Relaxed crystal structures

ZnBe3Se4 (R3m), relaxed in HSE06:
{"group": "R3m", "cell": {"a": 3.734, "c": 36.823}, "sites": [["Zn", "3a", 0, 0, 0], ["Be", "3a", 0, 0, 0.2456], ["Be", "3a", 0, 0, 0.4991], ["Be", "3a", 0, 0, 0.7525], ["Se", "3a", 0, 0, 0.0664], ["Se", "3a", 0, 0, 0.3057], ["Se", "3a", 0, 0, 0.5595], ["Se", "3a", 0, 0, 0.8129]]}

CdBe3S4 (R3m), relaxed in HSE06:
{"group": "R3m", "cell": {"a": 3.579, "c": 36.179}, "sites": [["Cd", "3a", 0, 0, 0], ["Be", "3a", 0, 0, 0.2399], ["Be", "3a", 0, 0, 0.4972], ["Be", "3a", 0, 0, 0.7542], ["S", "3a", 0, 0, 0.069], ["S", "3a", 0, 0, 0.2971], ["S", "3a", 0, 0, 0.5547], ["S", "3a", 0, 0, 0.8118]]}

CdBe3Se4 (R3m), relaxed in HSE06:
{"group": "R3m", "cell": {"a": 3.783, "c": 38.109}, "sites": [["Cd", "3a", 0, 0, 0], ["Be", "3a", 0, 0, 0.2406], ["Be", "3a", 0, 0, 0.4973], ["Be", "3a", 0, 0, 0.7537], ["Se", "3a", 0, 0, 0.0685], ["Se", "3a", 0, 0, 0.2983], ["Se", "3a", 0, 0, 0.5555], ["Se", "3a", 0, 0, 0.8119]]}
